Relaxed point defects in Ge3SiTe4 (Pmn21)

Each is one defect in a periodic cell, named by the atoms that it adds and removes. Nearby atoms may have rearranged, and its site needn't be the most stable one. Unless it was free, the lattice is the bulk crystal's, which may come from another functional.

One Ge vacancy (Ge23Si8Te32, charge -2), loosely relaxed in r2SCAN+rVV10:
63
Lattice="0 0 -11.9553 11.8283 0 -5.9777 0 -11.8611 -5.9777" pbc="T T T"
Ge 9.025 -10.464 -20.915
Te 11.808 -10.238 -20.741
Si 5.965 -10.511 -17.962
Ge 8.952 -7.561 -17.907
Te 2.904 -10.295 -17.679
Te 8.684 -10.309 -17.714
Te 5.833 -7.284 -17.711
Te 11.747 -7.326 -17.666
Te 8.713 -4.387 -17.737
Te 11.763 -1.406 -17.661
Si 0.131 -7.548 -14.976
Ge 8.759 -10.453 -14.881
Ge 6.021 -7.591 -14.887
Ge 3.027 -4.577 -14.938
Ge 8.953 -4.53 -14.949
Ge 6.014 -1.556 -14.928
Te 2.811 -7.36 -14.772
Te 11.713 -10.244 -14.737
Te 8.811 -7.335 -14.729
Te 5.833 -4.364 -14.678
Te 11.751 -4.328 -14.741
Te 8.798 -1.385 -14.727
Te 5.757 -10.323 -14.646
Si 6.006 -10.518 -12.001
Ge 3.03 -7.547 -11.96
Si 5.991 -4.576 -11.97
Ge 3.046 -1.544 -11.975
Ge 0.162 -10.453 -11.941
Ge 8.965 -7.557 -11.941
Ge 0.132 -4.535 -11.942
Ge 8.951 -1.602 -11.943
Te 8.749 -10.314 -11.756
Te 5.831 -7.259 -11.751
Te 2.915 -10.293 -11.741
Te 11.758 -7.342 -11.715
Te 8.708 -4.377 -11.744
Te 2.892 -4.329 -11.737
Te 11.75 -1.392 -11.707
Te 5.838 -1.343 -11.745
Si 0.126 -7.538 -8.973
Ge 8.968 -4.544 -8.957
Si 0.181 -1.592 -8.969
Ge 6.002 -7.529 -8.933
Ge 3.022 -4.338 -8.901
Ge 6.017 -1.553 -8.948
Ge 2.979 -10.396 -8.783
Te 2.808 -7.296 -8.768
Te 11.746 -4.29 -8.755
Te 2.82 -1.341 -8.758
Te 5.833 -10.292 -8.689
Te 8.801 -7.329 -8.742
Te 5.834 -4.356 -8.694
Te 8.79 -1.388 -8.746
Ge 0.17 -10.461 -5.97
Ge 3.03 -7.569 -5.978
Ge 0.123 -4.551 -5.97
Si 5.999 -4.597 -5.988
Ge 3.051 -1.563 -6.028
Ge 8.962 -1.617 -5.961
Te 2.891 -4.365 -5.784
Te 5.844 -1.348 -5.777
Si 0.131 -1.534 -3.018
Te 2.799 -1.366 -2.784

One Si vacancy (Ge24Si7Te32, charge -2), loosely relaxed in r2SCAN+rVV10:
63
Lattice="0 0 -11.9553 11.8283 0 -5.9777 0 -11.8611 -5.9777" pbc="T T T"
Ge 9.005 -10.505 -20.896
Te 11.75 -10.335 -20.698
Si 5.989 -10.523 -17.941
Ge 8.989 -7.539 -17.905
Te 2.894 -10.281 -17.716
Te 8.701 -10.322 -17.728
Te 5.817 -7.27 -17.712
Te 11.743 -7.325 -17.663
Te 8.708 -4.389 -17.723
Te 11.748 -1.367 -17.652
Ge 3.046 -10.449 -14.938
Ge 8.993 -10.434 -14.935
Ge 5.815 -7.482 -14.851
Ge 3.043 -4.612 -14.904
Ge 8.993 -4.588 -14.92
Ge 6.023 -1.57 -14.923
Te 5.825 -10.293 -14.672
Te 11.743 -10.216 -14.718
Te 8.785 -7.352 -14.741
Te 2.8 -7.341 -14.715
Te 5.853 -4.381 -14.68
Te 11.753 -4.342 -14.732
Te 8.821 -1.431 -14.737
Ge 0.116 -10.469 -11.968
Si 6.008 -10.527 -11.966
Ge 3.027 -7.506 -11.992
Ge 9.012 -7.534 -11.963
Si 6.018 -4.6 -11.97
Ge 3.03 -1.557 -11.964
Ge 0.107 -4.573 -11.936
Ge 8.966 -1.622 -11.946
Te 2.906 -10.288 -11.764
Te 5.848 -7.273 -11.757
Te 11.754 -7.338 -11.769
Te 8.734 -4.398 -11.764
Te 2.899 -4.332 -11.754
Te 8.722 -10.328 -11.742
Te 11.752 -1.419 -11.735
Te 5.824 -1.344 -11.734
Ge 3.008 -10.438 -8.975
Ge 3.007 -4.557 -8.956
Ge 9.003 -4.581 -8.955
Ge 6.071 -7.515 -8.939
Ge 6.037 -1.587 -8.93
Si 0.082 -1.355 -8.92
Si 0.025 -7.418 -8.776
Te 8.848 -7.353 -8.769
Te 11.761 -4.272 -8.778
Te 2.803 -1.358 -8.758
Te 5.81 -10.303 -8.69
Te 2.796 -7.312 -8.741
Te 5.84 -4.383 -8.698
Te 8.81 -1.391 -8.749
Ge 0.11 -10.441 -5.985
Ge 3.02 -7.495 -5.982
Ge 0.098 -4.604 -5.968
Si 5.992 -4.608 -5.983
Ge 3.05 -1.58 -5.975
Ge 8.976 -1.614 -5.957
Te 2.9 -4.352 -5.755
Te 5.835 -1.346 -5.776
Si 0.093 -1.579 -3.038
Te 2.798 -1.357 -2.791

One interstitial Ge atom (Ge25Si8Te32, charge +2), relaxed in r2SCAN+rVV10:
65
Lattice="0 0 -11.9553 11.8283 0 -5.9777 0 -11.8611 -5.9777" pbc="T T T"
Ge 8.941 -10.394 -20.951
Te 11.737 -10.199 -20.741
Si 6.002 -10.475 -17.949
Te 8.691 -10.247 -17.863
Ge 8.962 -7.483 -17.915
Te 2.905 -10.26 -17.697
Te 11.772 -7.274 -17.73
Te 5.84 -7.239 -17.739
Te 8.738 -4.332 -17.707
Ge 8.894 -10.357 -15.104
Te 11.727 -9.967 -14.976
Si 0.104 -7.549 -14.993
Ge 3.081 -10.411 -14.907
Ge 6.013 -7.45 -14.938
Ge 3.067 -4.539 -14.889
Ge 8.928 -4.545 -14.921
Ge 6.082 -1.545 -14.937
Te 8.782 -7.291 -14.76
Te 8.823 -1.316 -14.775
Te 5.841 -10.23 -14.72
Te 2.792 -7.31 -14.742
Te 5.847 -4.318 -14.681
Te 11.746 -4.369 -14.601
Si 6.025 -10.461 -11.979
Si 6.004 -4.575 -11.956
Ge 3.079 -7.463 -11.94
Ge 8.952 -7.512 -11.939
Ge 0.224 -10.383 -11.795
Te 8.676 -10.233 -11.783
Ge 0.191 -4.505 -11.819
Ge 8.929 -1.656 -11.817
Ge 3.095 -1.584 -11.834
Te 5.861 -1.317 -11.792
Te 2.963 -10.235 -11.72
Te 11.746 -7.37 -11.733
Te 5.846 -7.247 -11.749
Te 8.714 -4.391 -11.734
Te 2.961 -4.346 -11.691
Te 11.757 -1.348 -11.585
Te 0.106 -1.54 -11.214
Si 0.154 -7.27 -9.046
Ge 5.843 -1.593 -8.958
Te 8.603 -1.362 -9.029
Ge 3.045 -10.384 -8.926
Ge 6.041 -7.48 -8.937
Ge 3.07 -4.526 -8.89
Ge 8.908 -4.519 -8.942
Te 2.822 -7.281 -8.763
Te 8.797 -7.278 -8.764
Te 5.813 -10.253 -8.719
Te 5.835 -4.354 -8.7
Te 11.746 -4.289 -8.67
Si 0.203 -1.706 -8.594
Te 2.854 -1.359 -8.613
Ge 10.77 -0.342 -7.668
Si 6.005 -4.553 -5.959
Ge 3.055 -7.463 -5.945
Ge 3.154 -1.536 -5.854
Ge 0.125 -4.611 -5.846
Te 5.907 -1.285 -5.804
Te 2.913 -4.324 -5.699
Ge 0.177 -10.594 -5.641
Ge 9.139 -1.602 -5.631
Si 0.323 -1.786 -3.094
Te 2.827 -1.345 -2.688

One interstitial Ge atom (Ge25Si8Te32, charge +4), relaxed in r2SCAN+rVV10:
65
Lattice="0 0 -11.9553 11.8283 0 -5.9777 0 -11.8611 -5.9777" pbc="T T T"
Ge 8.903 -10.52 -20.902
Te 11.767 -10.206 -20.754
Si 6.04 -10.606 -17.977
Ge 8.951 -7.517 -17.957
Te 8.726 -10.31 -17.792
Te 11.777 -7.347 -17.729
Te 5.873 -7.247 -17.726
Te 8.705 -4.384 -17.725
Te 3.175 -10.271 -17.605
Te 11.723 -1.618 -17.564
Ge 0.628 -10.963 -17.238
Ge 8.882 -10.517 -15.043
Te 11.7 -10.13 -14.959
Si 0.165 -7.443 -14.96
Ge 6.043 -7.477 -14.924
Ge 8.933 -4.556 -14.936
Ge 3.058 -4.535 -14.907
Ge 6.033 -1.582 -14.87
Ge 3.148 -10.513 -14.815
Te 8.799 -7.317 -14.773
Te 5.875 -10.334 -14.692
Te 2.845 -7.317 -14.75
Te 5.846 -4.37 -14.68
Te 11.77 -4.381 -14.732
Te 8.809 -1.414 -14.722
Ge 10.948 -9.569 -12.505
Si 5.773 -10.615 -12.035
Ge 3.025 -7.471 -11.984
Ge 8.809 -7.433 -12.004
Si 6.019 -4.573 -11.993
Ge 0.142 -10.519 -11.946
Ge 0.205 -4.587 -11.941
Ge 3.092 -1.632 -11.911
Ge 8.934 -1.593 -11.947
Te 2.912 -10.271 -11.723
Te 8.424 -10.317 -11.748
Te 5.831 -7.26 -11.744
Te 11.807 -7.129 -11.691
Te 2.959 -4.383 -11.718
Te 8.716 -4.363 -11.737
Te 5.851 -1.41 -11.728
Te 11.737 -1.379 -11.66
Si 0.132 -7.418 -9.083
Ge 3.081 -10.49 -8.927
Ge 6.069 -7.499 -8.937
Ge 3.091 -4.582 -8.939
Ge 8.96 -4.564 -8.946
Si 0.112 -1.75 -8.885
Ge 6.049 -1.625 -8.929
Te 8.832 -7.33 -8.752
Te 5.856 -10.311 -8.686
Te 2.808 -7.347 -8.745
Te 5.862 -4.397 -8.684
Te 11.766 -4.332 -8.721
Te 2.812 -1.429 -8.739
Te 8.817 -1.399 -8.745
Ge 3.089 -7.436 -5.957
Si 6.015 -4.575 -5.987
Ge 0.154 -4.364 -5.993
Ge 3.023 -1.59 -5.967
Ge 8.871 -1.628 -5.958
Te 2.925 -4.332 -5.744
Te 5.789 -1.396 -5.74
Si 0.099 -1.659 -2.966
Te 2.78 -1.396 -2.733

One interstitial Ge atom (Ge25Si8Te32, charge -2), loosely relaxed in r2SCAN+rVV10:
65
Lattice="0 0 -11.9553 11.8283 0 -5.9777 0 -11.8611 -5.9777" pbc="T T T"
Ge 9.055 -10.44 -20.785
Te 11.816 -10.201 -20.74
Si 6.18 -10.663 -18.059
Te 2.427 -10.524 -17.955
Ge 8.909 -7.417 -17.928
Te 6.043 -6.817 -17.919
Te 8.684 -10.255 -17.658
Te 11.751 -7.324 -17.691
Te 8.807 -4.275 -17.73
Te 11.69 -1.475 -17.671
Ge 4.899 -9.327 -16.664
Ge 3.227 -10.476 -15.13
Ge 6.038 -7.682 -15.101
Si 0.09 -7.518 -14.979
Ge 3.028 -4.564 -14.936
Ge 8.967 -4.541 -14.907
Ge 8.833 -10.463 -14.833
Te 11.633 -10.25 -14.818
Te 8.87 -7.307 -14.773
Ge 6.014 -1.671 -14.789
Te 2.749 -7.302 -14.725
Te 5.813 -4.424 -14.689
Te 11.767 -4.338 -14.743
Te 8.794 -1.372 -14.663
Te 5.949 -10.408 -14.129
Ge 11.617 -10.558 -12.073
Ge 0.133 -4.563 -11.961
Si 5.974 -4.632 -11.952
Ge 2.949 -1.541 -11.976
Ge 0.188 -10.436 -11.942
Ge 8.987 -7.479 -11.939
Ge 8.958 -1.609 -11.903
Te 2.897 -10.273 -11.759
Ge 3.025 -7.485 -11.8
Te 2.883 -4.371 -11.767
Te 8.701 -4.376 -11.777
Te 11.785 -7.355 -11.734
Te 5.827 -7.264 -11.745
Te 11.743 -1.375 -11.741
Te 5.793 -1.308 -11.667
Te 8.66 -10.248 -11.584
Si 6.003 -10.561 -11.531
Si 0.05 -7.525 -9.007
Ge 3.036 -4.543 -8.963
Ge 8.96 -4.527 -8.98
Si 0.098 -1.627 -8.958
Ge 2.923 -10.453 -8.913
Ge 5.986 -7.401 -8.893
Te 2.823 -7.369 -8.81
Te 8.795 -7.294 -8.792
Te 11.742 -4.288 -8.807
Te 5.861 -4.234 -8.782
Te 2.784 -1.457 -8.822
Ge 6.036 -1.432 -8.826
Te 5.783 -10.254 -8.671
Te 8.801 -1.364 -8.693
Si 6.125 -4.259 -6.123
Ge 3.003 -1.619 -5.99
Ge 3.281 -7.765 -5.922
Ge 0.149 -4.581 -5.944
Ge 8.945 -1.541 -5.894
Te 2.917 -4.384 -5.806
Te 5.798 -1.369 -5.624
Si 0.08 -1.6 -3.05
Te 2.771 -1.403 -2.843

One interstitial Ge atom (Ge25Si8Te32, charge -4), relaxed in r2SCAN+rVV10:
65
Lattice="0 0 -11.9553 11.8283 0 -5.9777 0 -11.8611 -5.9777" pbc="T T T"
Ge 8.943 -10.486 -20.897
Te 11.712 -10.327 -20.792
Si 6.005 -10.494 -17.957
Ge 8.946 -7.481 -17.868
Te 8.69 -10.269 -17.775
Te 8.788 -4.333 -17.767
Te 2.8 -10.309 -17.657
Te 6.059 -7.124 -17.734
Te 11.748 -1.428 -17.693
Te 11.721 -7.296 -17.64
Si 0.251 -7.559 -15.213
Ge 8.944 -10.471 -14.978
Ge 3.003 -4.849 -14.991
Si 11.762 -7.479 -14.919
Ge 8.906 -4.552 -14.934
Ge 6.038 -1.572 -14.909
Ge 3.04 -10.375 -14.801
Te 11.698 -10.229 -14.807
Ge 5.838 -7.494 -14.837
Te 8.647 -7.32 -14.83
Te 5.902 -4.339 -14.758
Te 11.773 -4.306 -14.781
Te 8.818 -1.395 -14.761
Te 5.811 -10.28 -14.661
Te 2.89 -7.512 -14.125
Ge 8.673 -7.634 -12.08
Te 11.303 -7.592 -11.968
Si 6.029 -4.54 -11.997
Ge 0.095 -10.491 -11.927
Si 5.975 -10.47 -11.934
Ge 3.033 -1.591 -11.899
Ge 9.006 -1.617 -11.917
Te 8.629 -10.378 -11.761
Te 8.753 -4.378 -11.827
Te 11.776 -1.431 -11.75
Te 5.833 -1.311 -11.788
Te 5.792 -7.199 -11.694
Ge 0.101 -4.515 -11.727
Te 2.885 -4.32 -11.71
Te 2.837 -10.264 -11.621
Ge 3.027 -7.493 -11.466
Ge 8.967 -4.536 -8.976
Ge 6.046 -1.554 -8.98
Ge 2.998 -4.472 -8.863
Si 0.122 -1.552 -8.948
Ge 2.99 -10.568 -8.814
Ge 6.081 -7.449 -8.827
Te 8.833 -7.278 -8.776
Te 5.866 -4.308 -8.774
Te 11.734 -4.238 -8.761
Te 8.81 -1.36 -8.83
Te 2.822 -1.316 -8.828
Te 5.799 -10.248 -8.683
Te 2.679 -7.294 -8.633
Ge 3.138 -1.346 -6.071
Ge 3.386 -7.691 -6.048
Si 6.056 -4.455 -6.026
Te 3.161 -3.992 -5.954
Ge 9.018 -1.601 -5.991
Ge 0.035 -10.46 -5.948
Ge 0.413 -4.772 -5.888
Te 5.893 -1.267 -5.787
Ge 1.89 -6.438 -4.654
Si 0.082 -1.599 -2.986
Te 2.78 -1.463 -2.781

One interstitial Ge atom (Ge25Si8Te32, charge +1, atomic moments summing to 0.6 μB), loosely relaxed in r2SCAN+rVV10:
65
Lattice="0 0 -11.9553 11.8283 0 -5.9777 0 -11.8611 -5.9777" pbc="T T T"
Ge 8.993 -10.358 -20.811
Te 11.783 -10.195 -20.667
Si 6.049 -10.495 -17.912
Ge 8.991 -7.501 -17.868
Te 8.735 -4.387 -17.777
Te 8.752 -10.352 -17.732
Te 2.904 -10.228 -17.698
Te 5.849 -7.285 -17.705
Te 11.79 -7.225 -17.693
Ge 8.955 -4.474 -14.962
Ge 3.117 -10.41 -14.896
Ge 9.215 -10.263 -14.943
Si 0.113 -7.548 -14.903
Ge 6.068 -7.496 -14.897
Ge 3.062 -4.526 -14.876
Ge 6.106 -1.55 -14.945
Te 8.821 -1.352 -14.789
Te 5.897 -10.296 -14.688
Te 2.798 -7.298 -14.719
Te 8.83 -7.256 -14.723
Te 5.834 -4.349 -14.685
Te 11.744 -4.264 -14.627
Si 6.044 -10.472 -11.968
Si 6.029 -4.591 -11.972
Ge 0.19 -10.375 -11.853
Ge 3.087 -7.46 -11.926
Ge 8.972 -7.488 -11.906
Ge 8.925 -1.627 -11.93
Ge 0.163 -4.426 -11.82
Te 8.718 -4.42 -11.806
Ge 3.061 -1.556 -11.847
Te 5.82 -1.339 -11.804
Te 2.943 -10.234 -11.724
Te 8.695 -10.237 -11.657
Te 5.852 -7.273 -11.728
Te 2.93 -4.32 -11.698
Te 11.753 -7.329 -11.637
Te 11.732 -1.358 -11.647
Te 0.068 -1.386 -11.308
Te 8.476 -1.833 -9.184
Si 0.191 -7.231 -9.039
Ge 8.933 -4.571 -8.951
Ge 5.788 -1.63 -8.983
Ge 3.086 -10.356 -8.924
Ge 6.074 -7.534 -8.904
Ge 3.062 -4.505 -8.902
Te 0.071 -9.831 -8.81
Te 5.835 -10.321 -8.683
Te 8.794 -7.428 -8.701
Te 2.854 -7.246 -8.746
Te 5.812 -4.435 -8.691
Te 11.732 -4.26 -8.686
Si 0.134 -1.599 -8.688
Te 2.794 -1.329 -8.623
Ge 10.279 -0.5 -7.865
Si 6.025 -4.591 -5.96
Ge 0.15 -10.406 -5.948
Ge 3.073 -7.455 -5.934
Ge 0.138 -4.545 -5.872
Ge 3.141 -1.529 -5.861
Te 5.904 -1.304 -5.811
Te 2.912 -4.312 -5.692
Ge 9.191 -1.577 -5.719
Si 0.186 -1.731 -3.094
Te 2.715 -1.306 -2.692

One interstitial Ge atom (Ge25Si8Te32, charge -1, atomic moments summing to 0.5 μB), relaxed in r2SCAN+rVV10:
65
Lattice="0 0 -11.9553 11.8283 0 -5.9777 0 -11.8611 -5.9777" pbc="T T T"
Ge 9.055 -10.449 -20.801
Te 11.802 -10.217 -20.73
Si 6.164 -10.682 -18.047
Te 2.461 -10.501 -17.945
Ge 8.92 -7.437 -17.939
Te 6.017 -6.849 -17.91
Te 8.676 -10.268 -17.667
Te 11.745 -7.328 -17.681
Te 8.788 -4.287 -17.724
Te 11.687 -1.468 -17.674
Ge 4.849 -9.348 -16.619
Ge 3.167 -10.493 -15.098
Ge 6.028 -7.604 -15.118
Si 0.097 -7.503 -14.986
Ge 3.033 -4.541 -14.937
Ge 8.974 -4.536 -14.916
Ge 8.851 -10.474 -14.843
Te 11.654 -10.254 -14.806
Te 8.855 -7.313 -14.763
Ge 6.019 -1.664 -14.802
Te 2.76 -7.305 -14.706
Te 5.828 -4.426 -14.679
Te 11.757 -4.342 -14.736
Te 8.8 -1.38 -14.667
Te 5.969 -10.421 -14.198
Ge 11.644 -10.541 -12.069
Ge 8.984 -7.494 -11.95
Ge 0.127 -4.555 -11.951
Si 5.976 -4.632 -11.953
Ge 2.946 -1.526 -11.981
Ge 0.176 -10.445 -11.949
Ge 3.029 -7.474 -11.865
Ge 8.957 -1.618 -11.904
Te 2.901 -10.277 -11.76
Te 5.833 -7.272 -11.753
Te 8.696 -4.387 -11.754
Te 11.796 -7.35 -11.718
Te 2.886 -4.367 -11.748
Te 11.752 -1.387 -11.721
Te 5.791 -1.324 -11.672
Si 6.012 -10.579 -11.586
Te 8.686 -10.269 -11.595
Si 0.055 -7.505 -9.013
Ge 3.039 -4.516 -8.96
Ge 8.965 -4.53 -8.964
Si 0.103 -1.605 -8.978
Ge 2.928 -10.443 -8.915
Ge 6.003 -7.406 -8.907
Te 2.832 -7.368 -8.781
Te 8.807 -7.307 -8.778
Te 5.862 -4.261 -8.772
Te 11.737 -4.296 -8.774
Te 2.793 -1.459 -8.809
Ge 6.043 -1.442 -8.821
Te 5.787 -10.256 -8.656
Te 8.811 -1.376 -8.697
Si 6.105 -4.275 -6.12
Ge 3.224 -7.647 -5.971
Ge 0.133 -4.566 -5.958
Ge 3.012 -1.605 -6.001
Ge 8.936 -1.56 -5.904
Te 2.915 -4.39 -5.79
Te 5.799 -1.382 -5.628
Si 0.091 -1.582 -3.037
Te 2.776 -1.394 -2.829

One interstitial Ge atom (Ge25Si8Te32, charge -3, atomic moments summing to 0.6 μB), loosely relaxed in r2SCAN+rVV10:
65
Lattice="0 0 -11.9553 11.8283 0 -5.9777 0 -11.8611 -5.9777" pbc="T T T"
Ge 8.972 -10.504 -20.902
Te 11.752 -10.403 -20.775
Si 5.996 -10.492 -17.948
Ge 8.991 -7.51 -17.913
Te 8.702 -10.292 -17.776
Te 2.829 -10.263 -17.666
Te 11.733 -7.302 -17.707
Te 5.823 -7.193 -17.674
Te 8.724 -4.363 -17.749
Te 11.732 -1.426 -17.678
Si 0.212 -7.637 -15.123
Ge 8.965 -10.467 -14.98
Ge 3.056 -4.67 -15.007
Si 11.822 -7.44 -14.909
Ge 8.94 -4.56 -14.949
Ge 6.051 -1.574 -14.896
Ge 3.048 -10.383 -14.828
Te 11.722 -10.216 -14.805
Ge 5.905 -7.507 -14.832
Te 8.717 -7.343 -14.831
Te 11.787 -4.388 -14.79
Te 5.919 -4.352 -14.73
Te 8.827 -1.417 -14.746
Te 5.831 -10.3 -14.649
Te 2.987 -7.543 -14.23
Ge 8.72 -7.637 -12.088
Te 11.368 -7.601 -11.988
Si 6.045 -4.554 -11.96
Ge 0.1 -10.506 -11.93
Si 5.998 -10.484 -11.921
Ge 3.035 -1.595 -11.921
Ge 8.994 -1.627 -11.92
Te 8.668 -10.386 -11.767
Ge 0.087 -4.495 -11.778
Te 8.779 -4.396 -11.79
Te 2.885 -4.333 -11.766
Te 5.829 -1.322 -11.773
Te 11.773 -1.445 -11.742
Te 2.856 -10.255 -11.623
Te 5.805 -7.221 -11.639
Ge 3.047 -7.511 -11.538
Ge 8.97 -4.508 -8.95
Ge 6.047 -1.566 -8.966
Si 0.106 -1.53 -8.977
Ge 3.003 -4.463 -8.908
Ge 3.008 -10.534 -8.824
Ge 6.139 -7.462 -8.838
Te 8.907 -7.295 -8.784
Te 5.835 -4.343 -8.751
Te 8.8 -1.373 -8.806
Te 2.808 -1.337 -8.828
Te 5.815 -10.26 -8.683
Te 2.736 -7.28 -8.675
Te 11.696 -4.146 -8.705
Ge 3.137 -1.343 -6.077
Ge 0.043 -10.447 -5.996
Ge 3.161 -7.611 -5.996
Ge 0.286 -4.71 -5.964
Si 5.959 -4.488 -6.001
Te 3.117 -3.992 -5.956
Ge 8.988 -1.627 -5.982
Te 5.901 -1.282 -5.773
Ge 1.75 -6.284 -4.506
Si 0.068 -1.527 -3.006
Te 2.768 -1.435 -2.791

One interstitial Si atom (Ge24Si9Te32, charge +2), loosely relaxed in r2SCAN+rVV10:
65
Lattice="0 0 -11.9553 11.8283 0 -5.9777 0 -11.8611 -5.9777" pbc="T T T"
Ge 8.929 -10.444 -20.915
Te 11.753 -10.24 -20.693
Si 5.995 -10.551 -17.899
Ge 8.934 -7.594 -17.84
Te 11.768 -7.332 -17.781
Te 8.709 -10.355 -17.705
Te 2.924 -10.299 -17.702
Te 5.871 -7.278 -17.695
Te 8.699 -4.387 -17.717
Te 11.751 -1.453 -17.612
Ge 3.073 -10.504 -14.919
Ge 8.945 -10.506 -14.937
Ge 6.095 -7.522 -14.891
Ge 3.008 -4.486 -14.913
Ge 8.96 -4.526 -14.944
Ge 6.049 -1.594 -14.903
Te 11.75 -10.349 -14.75
Te 8.844 -7.33 -14.803
Te 11.747 -4.336 -14.764
Te 5.853 -10.296 -14.67
Te 2.828 -7.328 -14.717
Te 5.818 -4.385 -14.682
Te 8.817 -1.372 -14.723
Si 0.307 -7.714 -14.376
Te 11.826 -7.484 -12.252
Si 6.032 -10.54 -11.959
Ge 9.02 -7.525 -12.038
Si 5.99 -4.579 -11.984
Ge 0.138 -10.541 -11.889
Ge 3.114 -7.547 -11.893
Ge 3.062 -1.567 -11.909
Ge 8.943 -1.602 -11.95
Te 5.872 -7.289 -11.751
Ge 0.187 -4.495 -11.802
Te 8.676 -4.356 -11.784
Te 2.927 -10.323 -11.731
Te 8.737 -10.294 -11.745
Te 2.959 -4.348 -11.705
Te 5.836 -1.361 -11.714
Te 11.772 -1.436 -11.712
Si 10.918 -6.356 -9.86
Ge 3.079 -10.488 -8.952
Ge 5.906 -7.564 -8.962
Ge 8.922 -4.491 -8.979
Si 0.215 -7.664 -8.905
Ge 3.071 -4.512 -8.938
Si 0.114 -1.636 -8.94
Ge 6.042 -1.582 -8.918
Te 2.881 -7.323 -8.781
Te 5.832 -10.33 -8.674
Te 5.851 -4.377 -8.681
Te 2.8 -1.407 -8.744
Te 8.822 -1.41 -8.736
Te 8.675 -7.367 -8.644
Te 11.773 -4.101 -8.558
Ge 0.051 -4.695 -6.016
Ge 3.06 -1.615 -5.961
Ge 0.159 -10.55 -5.923
Ge 3.108 -7.529 -5.949
Si 6.001 -4.585 -5.949
Ge 8.945 -1.623 -5.933
Te 2.835 -4.387 -5.736
Te 5.841 -1.355 -5.743
Si 0.166 -1.408 -3.052
Te 2.831 -1.362 -2.76

One interstitial Si atom (Ge24Si9Te32, charge +4), loosely relaxed in r2SCAN+rVV10:
65
Lattice="0 0 -11.9553 11.8283 0 -5.9777 0 -11.8611 -5.9777" pbc="T T T"
Ge 8.881 -10.505 -20.909
Te 11.757 -10.449 -20.574
Si 6.008 -10.515 -17.914
Ge 8.917 -7.564 -17.93
Te 2.883 -10.271 -17.673
Te 8.717 -10.315 -17.737
Te 11.778 -7.363 -17.723
Te 5.843 -7.295 -17.707
Te 8.727 -4.399 -17.713
Te 11.761 -1.417 -17.677
Ge 8.939 -10.45 -14.967
Ge 8.951 -4.534 -14.966
Ge 3.098 -10.547 -14.898
Ge 6.115 -7.559 -14.936
Ge 3.051 -4.461 -14.924
Ge 6.039 -1.585 -14.919
Te 8.849 -7.342 -14.789
Te 11.774 -4.327 -14.806
Te 5.862 -10.328 -14.674
Te 11.762 -10.286 -14.703
Te 5.824 -4.371 -14.706
Te 8.799 -1.4 -14.74
Te 2.99 -7.337 -14.617
Si 0.602 -8.04 -14.184
Si 6.016 -10.563 -11.96
Ge 8.831 -7.581 -12.038
Ge 0.147 -4.503 -11.962
Si 5.992 -4.53 -12
Ge 8.901 -1.594 -11.959
Te 11.648 -7.208 -11.894
Ge 3.044 -1.575 -11.928
Ge 0.164 -10.581 -11.79
Ge 3.169 -7.541 -11.805
Te 5.881 -7.271 -11.755
Te 2.905 -4.354 -11.757
Te 8.68 -4.348 -11.817
Te 2.939 -10.31 -11.7
Te 8.719 -10.319 -11.746
Te 11.753 -1.423 -11.703
Te 5.835 -1.347 -11.741
Si 11.149 -6.683 -9.478
Ge 8.752 -4.351 -9.064
Si 0.173 -7.62 -8.957
Ge 5.87 -7.52 -8.991
Ge 3.024 -4.538 -8.989
Si 0.159 -1.656 -9.025
Ge 6.036 -1.579 -8.953
Ge 3.084 -10.494 -8.93
Te 8.727 -7.245 -8.808
Te 11.65 -4.224 -8.808
Te 2.84 -1.44 -8.764
Te 5.845 -10.287 -8.682
Te 2.815 -7.345 -8.733
Te 5.813 -4.371 -8.676
Te 8.802 -1.368 -8.74
Ge 0.164 -4.396 -6.057
Si 6.021 -4.589 -5.964
Ge 3.088 -1.589 -5.969
Ge 8.95 -1.632 -5.959
Ge 0.124 -10.501 -5.897
Ge 3.072 -7.515 -5.916
Te 2.908 -4.353 -5.762
Te 5.86 -1.375 -5.76
Si 0.138 -1.413 -3.068
Te 2.8 -1.392 -2.773

One interstitial Si atom (Ge24Si9Te32, charge -2), relaxed in r2SCAN+rVV10:
65
Lattice="0 0 -11.9553 11.8283 0 -5.9777 0 -11.8611 -5.9777" pbc="T T T"
Ge 9.064 -10.436 -20.786
Te 11.812 -10.199 -20.744
Si 6.129 -10.631 -18.009
Te 2.448 -10.521 -17.959
Ge 8.913 -7.434 -17.932
Te 6.042 -6.84 -17.919
Te 8.657 -10.268 -17.653
Te 11.745 -7.319 -17.699
Te 8.806 -4.29 -17.725
Te 11.692 -1.475 -17.673
Si 4.885 -9.317 -16.632
Ge 3.25 -10.437 -15.164
Ge 6.009 -7.711 -15.129
Si 0.091 -7.492 -14.991
Ge 3.028 -4.547 -14.942
Ge 8.971 -4.547 -14.911
Ge 8.843 -10.465 -14.834
Te 11.634 -10.255 -14.813
Te 8.861 -7.317 -14.771
Ge 6.009 -1.672 -14.784
Te 2.745 -7.293 -14.723
Te 5.821 -4.433 -14.694
Te 11.761 -4.342 -14.743
Te 8.799 -1.375 -14.667
Te 5.95 -10.416 -14.152
Ge 11.641 -10.557 -12.072
Ge 0.179 -10.431 -11.954
Ge 0.126 -4.559 -11.97
Si 5.961 -4.636 -11.956
Ge 2.948 -1.536 -11.978
Ge 8.997 -7.485 -11.939
Ge 8.951 -1.61 -11.909
Te 2.899 -10.272 -11.756
Ge 3.018 -7.48 -11.789
Te 2.882 -4.365 -11.77
Te 8.688 -4.384 -11.771
Te 11.794 -7.357 -11.737
Te 5.823 -7.27 -11.747
Te 11.751 -1.373 -11.745
Te 5.788 -1.291 -11.654
Te 8.673 -10.264 -11.577
Si 5.999 -10.57 -11.542
Si 0.047 -7.497 -9.019
Ge 3.029 -4.522 -8.965
Ge 8.96 -4.531 -8.981
Si 0.117 -1.606 -8.973
Ge 2.932 -10.44 -8.916
Ge 5.981 -7.408 -8.9
Te 2.826 -7.359 -8.807
Te 8.795 -7.304 -8.787
Te 11.737 -4.286 -8.804
Te 5.866 -4.247 -8.771
Te 2.795 -1.438 -8.821
Ge 6.038 -1.44 -8.815
Te 5.788 -10.26 -8.651
Te 8.809 -1.373 -8.689
Si 6.12 -4.274 -6.114
Ge 0.143 -4.583 -5.951
Ge 3.001 -1.629 -5.996
Ge 3.318 -7.8 -5.881
Ge 8.943 -1.56 -5.897
Te 2.919 -4.391 -5.809
Te 5.796 -1.377 -5.615
Si 0.087 -1.573 -3.058
Te 2.773 -1.39 -2.844
